Relaxed structures from a DFT study of interstitial F in amorphous Ga-Zn oxide (Ga:Zn = 2:1)

They can include metastable forms and reference structures, such as a clean host or a free molecule. Learned potentials proposed many of the starting structures, and made any amorphous part.

A periodic cell (FGa48O96Zn24, charge -1), relaxed in r2SCAN:
169
Lattice="12.9038 0 0 0 12.9038 0 0 0 12.9038" pbc="T T T"
O 6.683 6.234 0.078
O 9.026 0.241 0.197
Ga 5.604 2.684 0.175
O 10.906 2.728 0.162
Zn 2.507 4.618 0.197
Ga 12.167 10.922 0.23
Ga 9.124 3.355 0.344
O 9.422 5.173 0.342
O 5.833 0.715 0.385
Ga 4.768 9.326 0.46
O 0.815 3.636 0.603
O 4.296 11.069 0.635
O 3.78 3.048 0.775
O 1.836 0.721 1.062
O 9.107 10.368 1.121
O 11.534 12.533 1.086
O 11.687 9.407 1.208
O 11.963 6.153 1.26
O 6.386 8.933 1.317
Ga 1.901 7.681 1.527
Ga 9.729 12.034 1.501
O 3.665 8.329 1.605
Ga 5.268 12.269 1.609
Ga 6.978 7.149 1.688
O 8.783 7.35 1.748
O 2.062 5.86 1.792
Zn 12.896 0.751 1.995
O 5.998 3.11 1.996
Ga 10.235 6.256 1.964
O 8.988 2.631 2.061
Zn 0.327 4.84 2.056
Ga 7.657 10.001 2.082
O 6.844 11.69 2.402
Ga 4.217 3.305 2.554
Zn 10.71 3.072 2.668
Ga 2.582 0.57 2.75
O 1.014 8.544 2.894
Ga 12.144 9.085 2.925
O 12.357 2.351 3.032
O 4.114 12.504 3.042
Ga 7.498 2.946 3.062
O 5.924 6.912 3.146
O 10.356 4.915 3.238
Ga 4.515 8.076 3.277
O 9.431 12.273 3.29
O 3.135 2.181 3.537
O 10.938 7.684 3.451
O 1.011 12.864 3.454
O 4.181 4.707 3.645
Zn 2.486 5.569 3.847
O 8.022 9.345 3.791
O 12.011 10.655 3.934
Ga 7.716 12.579 3.858
O 7.18 1.403 4.035
O 7.621 4.521 3.954
O 0.641 4.766 4.01
O 5.03 9.705 3.993
O 3.124 7.404 4.287
Zn 5.861 5.301 4.388
Ga 9.452 8.253 4.479
Ga 0.219 3.019 4.582
Zn 3.802 11.201 4.554
Zn 12.2 6.319 4.671
O 1.924 10.594 4.741
Zn 10.319 11.18 4.741
Ga 0.437 11.703 4.737
Ga 9.28 5.112 4.804
Ga 1.759 8.71 4.797
Ga 6.606 9.868 4.937
O 8.527 6.804 5.064
O 7.143 11.584 5.317
O 0.456 7.587 5.388
O 1.347 1.838 5.49
Ga 3.111 2.294 5.462
Zn 6.251 1.763 5.676
O 10.192 9.404 5.678
O 10.92 5.559 5.824
O 4.404 1.152 5.969
O 12.101 2.896 6.106
O 5.248 6.169 6.121
O 9.603 12.393 6.059
O 6.216 3.595 6.191
O 9.199 3.706 6.155
O 3.054 3.967 6.201
O 12.547 12.582 6.206
Zn 7.048 6.934 6.302
Zn 3.65 7.157 6.392
O 6.532 8.799 6.41
O 2.726 8.826 6.496
O 4.376 11.305 6.458
Ga 10.923 4.058 6.885
Ga 0.228 1.371 6.974
Zn 4.808 4.484 7.107
Ga 8.014 12.086 7.093
O 6.798 0.65 7.179
Ga 7.698 3.916 7.183
Ga 5.056 12.833 7.291
Zn 0.584 7.397 7.35
Ga 10.832 12.647 7.382
O 2.245 6.398 7.463
Ga 10.577 9.498 7.505
Ga 3.286 10.209 7.493
F 8.739 10.236 7.567
O 7.601 5.704 7.714
O 12.337 8.921 7.696
Ga 2.271 4.644 7.777
O 11.505 1.316 8.05
Ga 6.323 9.424 8.096
O 6.619 11.238 8.279
O 1.414 1.214 8.389
O 2.018 11.114 8.42
O 11.23 11.142 8.392
O 0.767 4.02 8.536
Zn 0.27 10.44 8.547
O 9.064 12.882 8.555
O 10.846 4.232 8.722
O 4.539 9.327 8.688
O 7.763 3.083 8.788
O 3.816 4.169 8.767
O 4.378 0.183 8.933
O 12.574 6.64 9.005
O 10.121 8.541 9.106
O 7.196 8.215 9.242
Ga 8.244 1.407 9.318
Zn 2.485 12.77 9.287
Ga 7.16 6.302 9.366
Ga 12.404 4.923 9.534
Zn 1.415 2.548 9.725
Ga 11.279 1.654 9.824
Zn 9.216 4.043 9.82
Ga 11.802 8.092 9.812
Ga 7.025 11.551 10.085
O 5.623 5.824 10.161
Ga 8.678 8.892 10.197
O 0.232 9.322 10.211
Zn 10.429 11.471 10.239
O 9.588 2.199 10.432
O 8.593 10.702 10.421
O 8.502 5.677 10.495
Ga 4.489 9.667 10.503
O 7.109 0.483 10.587
Zn 4.76 0.985 10.586
O 12.522 2.743 10.62
Ga 4.057 4.118 10.59
O 11.44 0.138 10.811
O 5.67 10.91 11.054
O 2.43 3.264 11.157
O 2.963 0.358 11.262
O 5.181 2.751 11.255
O 2.908 10.057 11.262
O 12.455 5.204 11.428
O 11.228 7.71 11.58
Ga 1.277 9.364 11.663
Ga 5.245 6.526 11.796
O 4.89 8.328 11.808
O 8.583 8.161 11.879
O 10.945 10.591 11.86
O 3.82 5.408 11.962
Ga 8.461 6.364 12.21
Ga 12.398 3.552 12.267
Ga 7.495 0.842 12.395
Zn 10.785 0.834 12.423
Zn 2.729 11.757 12.441
Zn 2.463 1.857 12.53
O 7.552 2.708 12.54
Ga 12.434 6.76 12.483
O 1.143 7.772 12.705
Zn 10.111 9.084 12.783
O 1.033 10.806 12.834

A periodic cell (FGa48O96Zn24, charge -1), relaxed in HSE06:
169
Lattice="12.9038 0 0 0 12.9038 0 0 0 12.9038" pbc="T T T"
O 10.892 2.734 0.148
O 6.684 6.248 0.068
O 9.02 0.242 0.211
Ga 5.601 2.671 0.182
Zn 2.508 4.61 0.191
Ga 12.174 10.929 0.233
O 9.403 5.169 0.342
O 5.835 0.708 0.393
Ga 9.118 3.351 0.352
Ga 4.773 9.321 0.457
O 0.795 3.66 0.593
O 4.311 11.064 0.62
O 3.78 3.045 0.781
O 1.815 0.749 1.089
O 9.097 10.375 1.12
O 11.532 12.532 1.088
O 11.942 6.155 1.247
O 11.684 9.435 1.224
O 6.389 8.938 1.314
Ga 1.897 7.695 1.523
Ga 9.731 12.03 1.501
O 3.658 8.348 1.605
Ga 5.264 12.261 1.609
Ga 6.978 7.157 1.675
O 2.057 5.876 1.779
O 8.78 7.342 1.751
Ga 10.216 6.238 1.948
Zn 12.888 0.753 2.02
O 5.989 3.099 2.001
Zn 0.325 4.861 2.046
O 8.975 2.638 2.067
Ga 7.655 10.005 2.086
O 6.836 11.687 2.405
Ga 4.212 3.292 2.557
Zn 10.685 3.067 2.706
Ga 2.575 0.568 2.759
O 1.006 8.537 2.895
Ga 12.143 9.093 2.93
O 4.098 12.488 3.027
O 12.329 2.344 3.06
Ga 7.485 2.943 3.067
O 5.907 6.911 3.113
O 10.33 4.916 3.234
Ga 4.514 8.084 3.268
O 9.422 12.263 3.285
O 3.151 2.166 3.548
O 10.943 7.693 3.459
O 1.013 12.862 3.47
O 4.164 4.696 3.638
Zn 2.48 5.584 3.819
O 8.023 9.338 3.786
Ga 7.712 12.575 3.856
O 7.178 1.396 4.032
O 7.604 4.51 3.967
O 0.634 4.765 3.997
O 5.041 9.697 3.998
O 12.014 10.652 3.95
O 3.129 7.411 4.278
Zn 5.844 5.315 4.364
Ga 9.453 8.25 4.478
Ga 0.208 3.031 4.588
Zn 3.8 11.186 4.554
Zn 12.192 6.34 4.672
O 1.919 10.585 4.739
Zn 10.315 11.181 4.746
Ga 0.438 11.698 4.744
Ga 9.267 5.117 4.803
Ga 1.764 8.706 4.8
Ga 6.617 9.861 4.939
O 8.523 6.807 5.06
O 7.158 11.572 5.309
O 0.486 7.565 5.396
O 1.34 1.858 5.492
Ga 3.103 2.301 5.469
Zn 6.244 1.754 5.673
O 10.184 9.4 5.679
O 10.913 5.558 5.809
O 4.392 1.16 5.973
O 12.104 2.909 6.119
O 5.257 6.164 6.108
O 9.606 12.398 6.064
O 6.221 3.572 6.217
O 9.199 3.719 6.155
O 3.053 3.962 6.228
O 12.554 12.584 6.21
Zn 7.053 6.934 6.314
Zn 3.657 7.155 6.392
O 6.538 8.801 6.414
O 2.746 8.833 6.487
O 4.372 11.311 6.462
Ga 10.919 4.069 6.877
Ga 0.226 1.37 6.971
Zn 4.812 4.478 7.102
Ga 8.014 12.088 7.092
O 6.786 0.629 7.161
Ga 7.701 3.909 7.187
Ga 5.046 12.841 7.283
Zn 0.604 7.407 7.358
Ga 10.826 12.652 7.388
O 2.272 6.41 7.493
Ga 10.588 9.502 7.5
Ga 3.297 10.206 7.495
F 8.75 10.242 7.559
O 7.597 5.695 7.719
O 12.345 8.934 7.678
Ga 2.29 4.659 7.8
O 11.508 1.312 8.054
Ga 6.334 9.426 8.098
O 6.635 11.23 8.287
O 1.405 1.227 8.39
O 2.029 11.108 8.418
O 11.232 11.146 8.386
Zn 0.274 10.443 8.542
O 9.06 12.891 8.547
O 0.785 4.051 8.563
O 10.857 4.257 8.71
O 4.551 9.326 8.686
O 7.785 3.068 8.782
O 3.828 4.176 8.782
O 4.378 0.196 8.925
O 12.576 6.66 9.004
O 10.132 8.549 9.101
O 7.213 8.215 9.234
Ga 8.262 1.405 9.338
Zn 2.486 12.78 9.26
Ga 7.169 6.305 9.366
Ga 12.405 4.948 9.526
Zn 1.399 2.563 9.73
Ga 11.286 1.645 9.827
Zn 9.229 4.045 9.801
Ga 11.804 8.102 9.812
Ga 7.036 11.544 10.087
O 5.635 5.843 10.157
Ga 8.688 8.889 10.191
O 0.236 9.323 10.202
Zn 10.44 11.462 10.24
O 9.602 2.204 10.428
O 8.6 10.694 10.421
O 8.503 5.671 10.492
Ga 4.497 9.651 10.5
O 7.131 0.471 10.599
Zn 4.747 0.982 10.586
O 12.519 2.729 10.632
Ga 4.052 4.102 10.6
O 11.429 0.139 10.817
O 5.678 10.893 11.038
O 2.436 3.248 11.167
O 2.961 0.348 11.265
O 5.18 2.742 11.265
O 2.912 10.026 11.255
O 12.438 5.206 11.417
O 11.243 7.722 11.576
Ga 1.273 9.356 11.654
Ga 5.245 6.523 11.787
O 4.891 8.321 11.811
O 8.603 8.149 11.867
O 10.958 10.592 11.864
O 3.829 5.4 11.956
Ga 8.454 6.359 12.2
Ga 12.382 3.558 12.261
Ga 7.493 0.838 12.405
Zn 10.775 0.834 12.429
Zn 2.744 11.723 12.409
Zn 2.464 1.838 12.537
Ga 12.43 6.758 12.477
O 7.548 2.699 12.554
O 1.133 7.776 12.705
Zn 10.113 9.097 12.783
O 1.032 10.801 12.813
